Relaxed point defects in SnMg2O4 (Imma)

Each is one defect in a periodic cell, named by the atoms that it adds and removes. Nearby atoms may have rearranged, and its site needn't be the most stable one. Unless it was free, the lattice is the bulk crystal's, which may come from another functional.

Mg in place of one O atom (Mg25O47Sn12, charge +3, atomic moments summing to 0.6 μB), loosely relaxed in r2SCAN:
84
Lattice="6.0458 0 8.5954 6.0458 0 -8.5954 3.0229 9.3249 4.2977" pbc="T T T"
Mg 6.046 1.544 -5.533
O 7.491 4.803 -4.441
O 4.436 1.552 -4.316
O 7.638 1.579 -4.341
Mg 6.068 4.368 -2.997
O 9.008 3.052 -2.355
O 3.019 0.094 -2.307
O 9.069 0.234 -2.35
Mg 7.527 1.53 -2.252
O 9.062 6.336 -2.347
O 9.076 9.206 -2.332
O 6.06 6.258 -2.206
Mg 4.519 1.478 -2.149
Mg 7.623 7.785 -2.132
O 6.045 0.056 -2.036
O 6.047 2.819 -1.976
Mg 9.061 4.683 -1.24
O 7.587 1.385 -0.055
O 10.56 1.433 -0.076
O 1.393 1.566 -0.066
Sn 6.052 6.181 -0.071
O 7.459 7.729 -0.089
O 10.666 7.775 -0.071
O 4.644 1.521 -0.027
Sn 6.077 3.039 0.019
O 4.671 4.623 -0.032
O 7.457 4.624 -0.029
O 10.636 4.613 0.001
Sn 6.052 9.295 -0.037
Mg 3.021 1.514 1.143
Mg 9.088 7.747 1.152
Mg 9.061 1.651 1.322
O 6.09 3.187 2.014
O 12.058 3.253 1.969
Mg 1.618 4.517 2.013
Mg 10.476 4.558 2.049
O 6.051 6.078 1.973
Mg 4.561 4.647 2.095
Mg 7.537 4.676 2.134
O 3.055 3.193 2.221
O 2.965 6.07 2.21
O 9.126 6.082 2.248
O 9.039 3.266 2.309
Mg 6.044 1.517 3.099
Mg 6.05 7.744 3.056
Mg 12.085 9.087 3.777
Sn 3.029 3.088 4.235
O 4.416 4.652 4.203
O 10.645 4.788 4.202
Sn 3.057 6.214 4.23
Sn 3.066 9.317 4.248
O 7.675 1.53 4.289
O 4.433 1.554 4.265
Sn 9.066 3.098 4.312
O 7.674 4.649 4.258
Sn 9.037 6.202 4.27
Mg 12.098 6.411 4.277
O 7.654 7.734 4.295
O 10.604 7.749 4.317
O 4.431 7.755 4.264
O 13.581 7.769 4.294
Sn 9.024 9.29 4.277
Mg 6.032 4.659 5.439
Mg 4.559 1.587 6.325
O 9.112 2.99 6.309
O 9.079 6.317 6.287
O 9.065 9.177 6.292
Mg 7.558 1.533 6.407
Mg 7.538 7.744 6.423
Mg 4.549 7.755 6.403
O 6.039 0.108 6.533
O 6.028 2.978 6.517
Mg 10.524 7.772 6.477
O 6.04 9.182 6.517
O 12.099 9.182 6.486
O 6.034 6.301 6.555
Mg 9.076 4.658 7.397
Sn 6.011 3.087 8.531
O 10.693 7.729 8.511
O 7.457 7.77 8.53
Sn 6.041 9.316 8.543
O 7.455 4.617 8.587
Sn 6.038 6.21 8.583
Mg 9.049 7.764 9.74

Sn in place of one O atom (Mg24O47Sn13, charge +2), loosely relaxed in r2SCAN:
84
Lattice="6.0458 0 8.5954 6.0458 0 -8.5954 3.0229 9.3249 4.2977" pbc="T T T"
Mg 6.071 1.518 -5.487
O 7.662 4.585 -4.394
O 7.674 1.492 -4.258
O 4.418 1.562 -4.337
Mg 6.053 4.662 -3.157
O 3.035 0.103 -2.312
O 9.068 2.878 -2.279
O 9.053 6.267 -2.309
O 9.093 9.183 -2.284
Mg 4.53 1.549 -2.185
Mg 7.506 1.536 -2.199
O 6.047 6.338 -2.062
Mg 7.609 7.729 -2.129
O 6.028 0.131 -2.041
O 6.067 2.992 -2.042
Mg 9.032 4.587 -1.229
O 1.41 1.528 -0.054
O 7.572 1.453 -0.051
O 4.64 1.577 -0.069
O 7.443 7.785 -0.079
O 10.603 7.839 -0.11
Sn 5.959 0.002 -0.011
O 10.567 1.401 -0.04
Sn 6.068 3.103 -0.02
O 10.576 4.459 -0.011
O 4.642 4.652 0.03
O 7.465 4.655 0.029
Sn 6.042 6.21 -0.036
Mg 3.041 1.5 1.133
Mg 9.054 7.82 1.124
Mg 9.052 1.797 1.324
O 6.083 3.182 2.003
O 12.065 3.215 1.987
Mg 1.65 4.411 2.018
O 6.026 6.094 1.999
Mg 10.476 4.532 2.052
Mg 4.57 4.604 2.128
O 12.098 9.159 2.134
Mg 7.523 4.708 2.158
O 2.852 6.094 2.231
O 3.108 3.121 2.261
O 8.985 3.334 2.33
O 9.2 6.159 2.25
Sn 12.117 6.958 2.735
Mg 6.019 1.518 3.114
Mg 6.048 7.759 3.077
Sn 9.072 0.006 4.24
O 4.432 4.622 4.218
O 10.488 4.66 4.227
Mg 12.093 9.16 4.222
O 7.664 1.544 4.281
Sn 3.046 3.042 4.296
Sn 9.045 3.132 4.332
O 7.649 4.698 4.26
Sn 3.011 6.163 4.27
Sn 9.086 6.22 4.291
O 4.443 7.688 4.29
O 7.648 7.738 4.294
Sn 3.116 9.28 4.292
O 4.424 1.47 4.351
O 13.7 7.831 4.355
O 10.486 7.87 4.358
Mg 6.037 4.634 5.452
O 9.076 2.968 6.328
O 9.08 6.313 6.312
O 9.042 9.204 6.305
Mg 4.578 1.488 6.397
Mg 7.57 1.516 6.414
Mg 4.541 7.721 6.424
Mg 7.545 7.738 6.426
O 12.091 9.251 6.4
O 6.03 2.925 6.506
O 6.037 6.281 6.549
Mg 10.531 7.754 6.468
O 6.042 9.17 6.493
O 6.071 0.082 6.564
Mg 9.091 4.634 7.402
Sn 6.018 3.047 8.525
O 7.516 7.823 8.495
O 10.694 7.787 8.516
Sn 6.04 9.255 8.534
O 7.509 4.486 8.577
Sn 6.037 6.139 8.556
Mg 9.083 7.784 9.715

Sn in place of one O atom (Mg24O47Sn13, charge +4), loosely relaxed in r2SCAN:
84
Lattice="6.0458 0 8.5954 6.0458 0 -8.5954 3.0229 9.3249 4.2977" pbc="T T T"
Mg 6.045 1.506 -5.497
O 7.64 4.599 -4.395
O 7.665 1.455 -4.261
O 4.414 1.558 -4.328
Mg 6.059 4.634 -3.115
O 3.025 0.105 -2.301
O 9.072 2.898 -2.283
O 9.055 6.287 -2.326
O 9.054 9.154 -2.326
Mg 4.525 1.539 -2.172
Mg 7.496 1.561 -2.201
O 6.06 0.109 -2.062
O 6.051 6.321 -2.052
Mg 7.574 7.707 -2.135
O 6.059 2.97 -2.028
Mg 9.042 4.613 -1.214
O 4.652 1.548 -0.06
O 7.45 7.78 -0.084
O 7.582 1.431 -0.044
O 10.555 1.443 -0.012
O 1.394 1.541 -0.037
Sn 12.053 3.042 -0.014
Sn 6.055 3.102 -0.014
O 4.634 4.647 0.035
O 7.477 4.642 0.031
Sn 6.047 6.199 -0.023
O 10.712 7.679 -0.025
O 10.686 4.66 0.057
Mg 3.047 1.482 1.135
Mg 9.03 7.781 1.134
Mg 8.959 1.794 1.423
O 6.095 3.162 2.004
O 12.067 3.236 2.008
O 6.039 6.087 2.008
Mg 1.648 4.432 2.084
Mg 4.57 4.6 2.123
Mg 10.497 4.555 2.133
O 12.096 9.203 2.143
Mg 7.525 4.694 2.158
O 2.9 6.062 2.235
O 3.085 3.107 2.255
O 9.017 3.362 2.349
O 9.215 6.158 2.266
Sn 12.073 7.166 2.726
Mg 6.03 1.498 3.1
Mg 6.052 7.755 3.073
O 4.423 4.592 4.209
O 10.523 4.686 4.244
O 10.645 7.788 4.246
O 13.549 7.764 4.23
Sn 9.015 9.32 4.25
O 7.67 1.55 4.276
Sn 3.032 3.033 4.285
O 7.658 4.678 4.257
Sn 3.026 6.136 4.259
Sn 9.071 6.188 4.292
O 4.4 7.707 4.258
O 7.688 7.744 4.273
Sn 3.082 9.289 4.256
Mg 12.104 9.273 4.263
O 4.428 1.443 4.351
Sn 9.064 3.134 4.354
Mg 6.037 4.597 5.38
O 9.078 6.328 6.305
O 9.086 9.164 6.267
Mg 4.586 1.539 6.394
Mg 7.571 1.526 6.423
O 9.062 2.984 6.354
O 6.037 6.304 6.389
Mg 4.522 7.739 6.36
Mg 7.568 7.756 6.368
O 12.086 9.235 6.399
O 6.034 0.093 6.545
Mg 10.566 7.724 6.468
O 6.044 9.138 6.525
O 6.025 2.976 6.568
Mg 9.09 4.658 7.419
Sn 6.043 6.136 8.347
O 10.691 7.778 8.519
Sn 6.042 9.259 8.547
O 7.42 7.675 8.579
Sn 12.092 9.321 8.552
O 7.418 4.654 8.65
Mg 9.108 7.744 9.738

Sn in place of one O atom (Mg24O47Sn13, charge +6), loosely relaxed in r2SCAN:
84
Lattice="6.0458 0 8.5954 6.0458 0 -8.5954 3.0229 9.3249 4.2977" pbc="T T T"
Mg 6.047 1.574 -5.525
O 7.417 4.906 -4.464
O 4.42 1.558 -4.324
O 7.65 1.56 -4.346
Mg 6.057 4.247 -2.958
O 8.997 3.069 -2.379
O 9.064 6.356 -2.371
O 3.012 0.109 -2.293
O 9.078 0.222 -2.347
Mg 7.527 1.509 -2.267
O 9.088 9.231 -2.338
O 6.063 6.223 -2.235
Mg 4.509 1.473 -2.148
Mg 7.68 7.833 -2.064
O 6.054 0.036 -2.044
O 6.051 2.751 -1.939
Mg 9.05 4.695 -1.246
O 7.459 7.704 -0.069
O 10.706 7.675 -0.061
Sn 0.077 0.046 -0.047
Sn 5.973 0.002 -0.042
O 7.598 1.373 -0.034
O 4.628 1.536 -0.022
O 10.557 1.457 -0.044
O 1.403 1.615 -0.049
Sn 6.082 3.04 0.034
Sn 12.041 3.096 -0.039
O 4.679 4.635 -0.034
O 7.455 4.637 -0.03
O 10.676 4.715 0.031
Sn 6.052 6.179 0.011
Sn 6.055 9.274 -0.009
Mg 3.029 1.5 1.153
Mg 9.096 7.723 1.161
Mg 9.042 1.631 1.388
O 6.093 3.177 2.026
O 12.059 3.322 1.987
Mg 1.668 4.484 2.013
O 6.047 6.065 2.033
Mg 10.428 4.532 2.052
Mg 4.571 4.621 2.089
Mg 7.527 4.659 2.132
O 3.069 3.175 2.231
O 2.946 6.066 2.23
O 9.026 3.261 2.331
O 9.144 6.073 2.269
Mg 6.042 1.497 3.084
Mg 6.051 7.765 3.055
Mg 12.089 9.24 3.798
Sn 3.101 2.999 4.225
O 4.423 4.599 4.18
O 7.664 4.61 4.24
O 10.722 4.899 4.176
Sn 3.169 6.196 4.226
O 4.469 1.489 4.281
O 7.64 1.484 4.3
Sn 8.986 3.027 4.315
Sn 8.932 6.198 4.269
Sn 12.106 6.424 4.346
O 4.431 7.795 4.254
O 7.649 7.767 4.277
O 10.647 7.766 4.295
O 13.547 7.801 4.282
Mg 6.028 4.593 5.369
Mg 4.579 1.577 6.332
O 9.119 3.021 6.297
O 6.033 6.325 6.319
O 9.08 6.33 6.266
O 9.057 9.178 6.266
Mg 7.557 1.532 6.427
Mg 4.548 7.808 6.354
Mg 7.543 7.797 6.368
O 6.021 2.996 6.548
Mg 10.471 7.811 6.541
O 12.098 9.139 6.507
O 6.042 9.174 6.543
O 6.031 0.11 6.551
Mg 9.082 4.676 7.404
Sn 6.038 6.176 8.277
O 7.416 7.673 8.538
O 10.695 7.705 8.533
O 7.41 4.705 8.621
Sn 6.04 9.276 8.564
Mg 9.039 7.758 9.753

Sn in place of one O atom (Mg24O47Sn13, charge -2), loosely relaxed in r2SCAN:
84
Lattice="6.0458 0 8.5954 6.0458 0 -8.5954 3.0229 9.3249 4.2977" pbc="T T T"
Mg 6.203 1.541 -5.391
O 4.396 1.54 -4.486
O 7.656 4.656 -4.364
O 7.765 1.542 -4.327
Sn 9.047 6.209 -4.301
Mg 6.034 4.683 -3.162
O 9.102 0.059 -2.361
Mg 7.38 1.529 -2.373
O 9.116 3.027 -2.359
O 2.973 0.111 -2.26
O 9.067 6.319 -2.261
O 9.016 9.259 -2.259
O 5.894 0.087 -2.232
O 5.898 2.99 -2.233
Mg 4.478 1.541 -2.139
Mg 10.542 1.54 -2.146
Mg 7.553 7.706 -2.125
Mg 10.567 7.742 -2.14
O 6.034 6.304 -2.039
Mg 9.037 4.613 -1.155
O 1.456 1.542 -0.063
O 4.452 1.539 -0.113
O 10.679 7.749 -0.066
O 10.819 1.543 -0.004
Sn 6.006 3.084 -0.034
O 10.689 4.633 0.035
O 4.62 4.657 0.018
Sn 6.039 6.207 -0.006
Sn 12.068 6.193 -0.001
O 7.455 7.74 -0.017
Sn 6.022 9.264 0.043
O 7.486 4.812 0.05
Sn 8.104 1.536 0.168
Mg 9.056 7.72 1.134
Mg 3.017 1.541 1.171
Mg 9.935 1.54 1.905
O 12.039 3.147 2.038
O 6.009 6.143 2.032
O 12.09 6.088 2.038
O 5.945 3.324 2.138
Mg 7.531 4.641 2.128
Mg 4.528 4.704 2.124
O 2.982 3.234 2.225
Mg 10.577 4.698 2.173
Mg 13.59 4.664 2.157
O 2.997 6.112 2.255
O 9.057 6.099 2.258
O 9.14 3.322 2.361
Mg 6.148 1.54 2.984
Mg 6.054 7.771 3.125
Mg 12.06 7.795 3.143
Sn 3.121 3.115 4.24
O 4.45 4.732 4.228
O 4.509 1.543 4.275
O 7.672 1.54 4.332
Sn 9.044 3.141 4.34
O 7.627 4.677 4.274
O 10.479 4.663 4.281
Sn 9.064 6.197 4.291
O 10.51 7.591 4.349
O 7.643 7.747 4.318
O 4.444 7.761 4.349
O 13.715 7.773 4.332
Sn 3.072 9.307 4.274
Sn 9.026 9.323 4.268
Mg 6.025 4.649 5.446
O 9.02 2.969 6.334
O 9.031 6.261 6.33
Mg 7.524 1.54 6.413
Mg 7.551 7.697 6.423
Mg 10.554 7.764 6.425
O 8.966 9.08 6.438
O 6.043 0.092 6.54
O 6.045 2.988 6.539
O 6.005 9.172 6.524
O 6.019 6.293 6.555
O 12.164 9.082 6.66
Mg 9.076 4.634 7.421
O 7.471 7.672 8.528
Sn 6.147 9.294 8.545
Sn 6.096 3.104 8.572
O 7.47 4.646 8.647
O 10.65 7.728 8.571
Mg 9.049 7.757 9.743

Sn in place of one O atom (Mg24O47Sn13, charge +3, atomic moments summing to 0.8 μB), loosely relaxed in r2SCAN:
84
Lattice="6.0458 0 8.5954 6.0458 0 -8.5954 3.0229 9.3249 4.2977" pbc="T T T"
Mg 6.061 1.511 -5.494
O 7.651 4.589 -4.395
O 7.672 1.474 -4.258
O 4.418 1.561 -4.334
Mg 6.056 4.646 -3.136
O 3.03 0.103 -2.308
O 9.07 2.884 -2.28
O 9.052 6.277 -2.321
O 9.069 9.166 -2.308
Mg 4.528 1.543 -2.177
Mg 7.5 1.548 -2.199
O 6.044 0.118 -2.051
O 6.049 6.329 -2.058
Mg 7.589 7.716 -2.137
O 6.064 2.98 -2.034
Mg 9.038 4.599 -1.223
O 4.647 1.558 -0.063
O 7.445 7.783 -0.085
O 10.653 7.766 -0.08
O 7.583 1.441 -0.045
O 10.559 1.426 -0.026
O 1.397 1.534 -0.045
Sn 6.062 3.098 -0.016
O 4.64 4.648 0.031
O 7.47 4.646 0.029
O 10.629 4.56 0.015
Sn 6.045 6.204 -0.031
Mg 3.042 1.493 1.132
Mg 9.043 7.803 1.123
Mg 9.021 1.802 1.375
O 6.086 3.172 2.003
O 12.064 3.225 1.996
O 6.032 6.093 2.002
Mg 1.646 4.423 2.053
Mg 10.487 4.547 2.094
Mg 4.568 4.604 2.125
O 12.097 9.165 2.143
Mg 7.519 4.7 2.159
O 2.879 6.079 2.231
O 3.095 3.115 2.26
O 8.999 3.353 2.343
O 9.209 6.162 2.256
Sn 12.096 7.07 2.749
Mg 6.025 1.507 3.105
Mg 6.048 7.758 3.077
Sn 9.071 0.004 4.245
O 4.43 4.609 4.216
O 10.504 4.67 4.237
Mg 12.096 9.23 4.245
O 7.666 1.546 4.279
Sn 3.042 3.04 4.292
Sn 9.052 3.132 4.347
O 7.653 4.69 4.26
Sn 3.017 6.144 4.262
Sn 9.08 6.203 4.291
O 4.418 7.696 4.275
O 7.67 7.739 4.284
O 10.57 7.831 4.296
O 13.619 7.799 4.286
Sn 3.094 9.283 4.273
Sn 9.003 9.321 4.268
O 4.424 1.455 4.351
Mg 6.038 4.618 5.424
O 9.069 2.975 6.343
O 9.081 6.32 6.306
O 9.067 9.181 6.284
Mg 4.584 1.512 6.394
Mg 7.569 1.52 6.418
Mg 4.532 7.728 6.397
Mg 7.556 7.745 6.403
O 12.09 9.246 6.397
O 6.028 2.946 6.537
O 6.037 6.289 6.488
Mg 10.55 7.737 6.464
O 6.043 9.157 6.505
O 6.051 0.085 6.555
Mg 9.089 4.646 7.411
Sn 6.038 6.139 8.475
O 7.472 7.756 8.528
O 10.694 7.784 8.515
Sn 6.041 9.257 8.535
Sn 6.015 3.05 8.552
O 7.466 4.569 8.609
Mg 9.095 7.765 9.721

Sn in place of one O atom (Mg24O47Sn13, charge +5, atomic moments summing to 0.8 μB), loosely relaxed in r2SCAN:
84
Lattice="6.0458 0 8.5954 6.0458 0 -8.5954 3.0229 9.3249 4.2977" pbc="T T T"
Mg 6.047 1.493 -5.518
O 7.619 4.588 -4.414
O 7.658 1.439 -4.271
O 4.423 1.564 -4.332
Mg 6.078 4.637 -3.099
O 3.026 0.112 -2.294
O 9.061 2.894 -2.288
O 9.046 6.274 -2.338
O 9.047 9.134 -2.345
Mg 4.524 1.542 -2.169
Mg 7.495 1.562 -2.201
Mg 7.573 7.694 -2.128
O 6.065 0.118 -2.047
O 6.057 2.972 -2.028
O 6.048 6.319 -2.03
Mg 9.031 4.604 -1.212
O 1.388 1.533 -0.054
O 4.641 1.541 -0.068
O 10.732 7.667 -0.053
O 7.463 7.775 -0.065
Sn 5.993 0.01 -0.029
O 7.571 1.441 -0.024
O 10.558 1.45 -0.019
Sn 12.053 3.032 -0.034
Sn 6.038 3.094 -0.021
O 4.639 4.646 0.049
Sn 6.053 6.198 -0.004
O 7.478 4.631 0.073
O 10.691 4.661 0.055
Mg 3.035 1.477 1.119
Mg 9.069 7.864 1.079
Mg 8.869 1.811 1.486
O 6.045 3.111 2.007
O 12.081 3.219 1.993
O 6.073 6.068 2.027
Mg 1.652 4.409 2.072
Mg 10.549 4.491 2.127
Mg 4.524 4.592 2.117
O 12.025 9.199 2.139
Mg 7.388 4.56 2.196
O 2.889 6.041 2.216
O 3.076 3.087 2.252
O 9.002 3.425 2.348
O 9.795 6.396 2.318
Sn 11.811 7.252 2.742
Mg 6 1.468 3.121
Mg 6.048 7.751 3.071
O 7.679 1.565 4.25
O 4.406 4.589 4.194
O 7.697 4.724 4.219
Sn 2.987 6.13 4.242
O 4.38 7.694 4.23
O 7.744 7.703 4.22
O 13.506 7.742 4.198
Sn 3.077 9.283 4.237
Sn 3.019 3.031 4.281
O 10.541 4.677 4.253
Sn 9.134 6.191 4.347
Mg 12.153 9.304 4.321
O 4.411 1.431 4.357
Sn 9.08 3.13 4.362
O 10.661 7.849 4.366
Mg 6.033 4.596 5.342
O 6.046 6.305 6.334
O 9.083 6.327 6.343
Mg 4.518 7.726 6.322
O 9.064 9.154 6.282
Mg 7.565 1.529 6.413
Mg 4.582 1.554 6.389
O 9.058 2.993 6.353
Mg 7.566 7.75 6.352
O 12.093 9.25 6.432
O 6.015 0.1 6.529
O 6.028 2.986 6.547
Mg 10.565 7.741 6.514
O 6.044 9.124 6.491
Mg 9.095 4.651 7.441
Sn 6.048 6.115 8.281
Sn 6.04 9.257 8.509
O 7.413 4.648 8.646
O 7.397 7.658 8.585
O 10.698 7.779 8.554
Sn 12.1 9.322 8.567
Mg 9.082 7.736 9.747

Sn in place of one O atom (Mg24O47Sn13, charge -1, atomic moments summing to 0.6 μB), loosely relaxed in r2SCAN:
84
Lattice="6.0458 0 8.5954 6.0458 0 -8.5954 3.0229 9.3249 4.2977" pbc="T T T"
Mg 7.547 4.659 -6.433
Mg 6.222 1.538 -5.374
O 4.408 1.541 -4.481
O 7.658 4.649 -4.353
O 7.769 1.54 -4.314
Sn 9.049 6.212 -4.299
Mg 6.024 4.686 -3.163
Mg 7.383 1.54 -2.381
O 2.988 0.11 -2.274
O 9.084 0.075 -2.322
O 9.084 3.005 -2.322
O 9.066 6.33 -2.264
O 8.985 9.292 -2.272
O 5.929 0.095 -2.217
Mg 10.569 1.539 -2.156
O 5.929 2.987 -2.216
Mg 4.485 1.541 -2.147
Mg 7.537 7.719 -2.14
Mg 10.569 7.746 -2.135
O 6.024 6.317 -2.046
Mg 9.038 4.633 -1.152
O 1.464 1.539 -0.066
O 4.466 1.539 -0.111
O 10.681 7.756 -0.055
O 10.829 1.538 -0.039
Sn 5.998 3.087 -0.044
O 10.695 4.628 0.03
O 4.618 4.654 0.017
O 7.469 4.804 0.04
Sn 6.034 6.22 -0.01
Sn 12.072 6.194 -0.001
O 7.45 7.755 -0.034
Sn 6.018 9.277 0.025
Sn 8.119 1.539 0.221
Mg 9.047 7.721 1.134
Mg 3.022 1.54 1.173
Mg 10.072 1.544 1.904
O 12.002 3.109 2.025
O 6.002 6.132 2.029
O 12.089 6.073 2.033
O 5.957 3.286 2.116
Mg 7.523 4.645 2.123
Mg 4.529 4.684 2.13
O 2.984 3.223 2.249
Mg 10.559 4.686 2.159
O 9.117 3.278 2.331
O 3.004 6.101 2.263
O 9.047 6.09 2.251
Mg 6.092 1.541 3.054
Mg 6.053 7.77 3.114
Mg 12.061 7.771 3.145
O 4.478 1.54 4.307
O 7.66 1.54 4.332
Sn 3.102 3.119 4.267
Sn 9.039 3.13 4.323
O 10.472 4.65 4.265
O 4.439 4.706 4.25
O 7.622 4.668 4.261
Sn 9.058 6.186 4.288
O 10.493 7.601 4.337
O 7.642 7.753 4.314
O 13.717 7.775 4.326
Sn 3.084 9.302 4.261
Sn 9.02 9.319 4.254
O 4.453 7.759 4.354
Mg 6.035 4.66 5.45
O 9.033 2.97 6.322
O 9.024 6.273 6.327
Mg 7.538 1.539 6.413
Mg 7.552 7.721 6.426
Mg 10.547 7.761 6.419
O 8.98 9.12 6.414
O 6.052 0.086 6.529
O 6.052 2.993 6.529
O 6.007 9.182 6.547
O 6.028 6.304 6.562
O 12.143 9.129 6.628
Mg 9.075 4.636 7.412
O 7.463 7.698 8.548
Sn 6.106 3.1 8.558
O 10.646 7.739 8.557
Sn 6.125 9.286 8.564
O 7.473 4.644 8.653
Mg 9.059 7.745 9.747

Sn in place of one Mg atom (Mg23O48Sn13, charge +2), loosely relaxed in r2SCAN:
84
Lattice="6.0458 0 8.5954 6.0458 0 -8.5954 3.0229 9.3249 4.2977" pbc="T T T"
Mg 5.998 1.554 -5.502
O 7.674 4.627 -4.326
Sn 9.059 6.225 -4.291
O 4.44 1.552 -4.237
O 7.652 1.552 -4.246
Mg 6.046 4.702 -3.154
O 3.027 0.103 -2.259
O 9.044 0.137 -2.265
O 9.046 2.971 -2.265
O 9.063 6.329 -2.263
O 9.069 9.217 -2.274
Sn 7.557 1.554 -2.151
Mg 4.447 1.553 -2.133
Mg 7.556 7.779 -2.15
O 6.068 0.138 -2.036
O 6.067 2.973 -2.034
O 6.048 6.328 -2.038
Mg 9.066 4.702 -1.148
O 1.397 1.555 -0.054
O 4.642 1.554 -0.05
O 7.461 1.554 -0.057
O 10.671 1.555 -0.062
O 7.439 4.628 0.024
O 4.62 4.663 0.02
O 10.665 4.666 0.035
Sn 6.053 6.227 -0.009
Sn 12.084 6.205 0.009
O 7.471 7.767 -0.039
O 10.697 7.805 -0.028
Sn 6.045 9.309 0.002
Sn 5.991 3.137 0.06
Mg 2.996 1.554 1.135
Mg 9.07 7.73 1.146
Mg 9.113 1.555 1.202
O 12.093 3.215 2.025
O 6.05 6.091 2.017
O 12.086 6.104 2.036
O 6.034 3.212 2.065
Mg 4.534 4.702 2.146
Mg 10.58 4.653 2.146
O 3.032 3.213 2.23
Mg 7.562 4.664 2.158
O 9.066 3.217 2.27
O 3.018 6.09 2.278
O 9.072 6.103 2.26
Mg 12.091 7.731 3.15
Mg 6.024 7.752 3.112
Mg 6.071 1.553 3.159
Sn 3.076 3.137 4.238
O 4.426 1.554 4.345
Sn 9.068 3.118 4.3
O 4.448 4.664 4.273
O 7.66 4.669 4.263
O 10.491 4.665 4.259
Sn 9.075 6.212 4.287
O 4.431 7.765 4.328
O 7.641 7.772 4.319
O 10.464 7.806 4.323
O 13.689 7.768 4.335
O 7.669 1.552 4.351
Sn 9.015 9.296 4.355
Mg 6.066 4.682 5.479
O 9.074 3.005 6.337
O 9.073 6.342 6.314
Mg 4.62 1.554 6.428
Mg 7.556 1.554 6.446
Mg 7.556 7.73 6.445
Mg 4.526 7.768 6.432
O 9.057 9.219 6.361
Mg 10.587 7.769 6.458
O 6.055 9.22 6.528
O 6.038 0.102 6.552
O 6.039 3.006 6.552
O 6.039 6.343 6.576
O 12.089 9.218 6.567
Mg 9.047 4.682 7.41
Sn 6.101 9.295 8.535
Sn 6.042 3.123 8.589
O 7.455 4.668 8.626
O 7.47 7.768 8.571
O 10.68 7.762 8.562
Mg 9.087 7.75 9.777
Mg 7.55 4.665 10.73
Sn 9.065 9.312 12.884
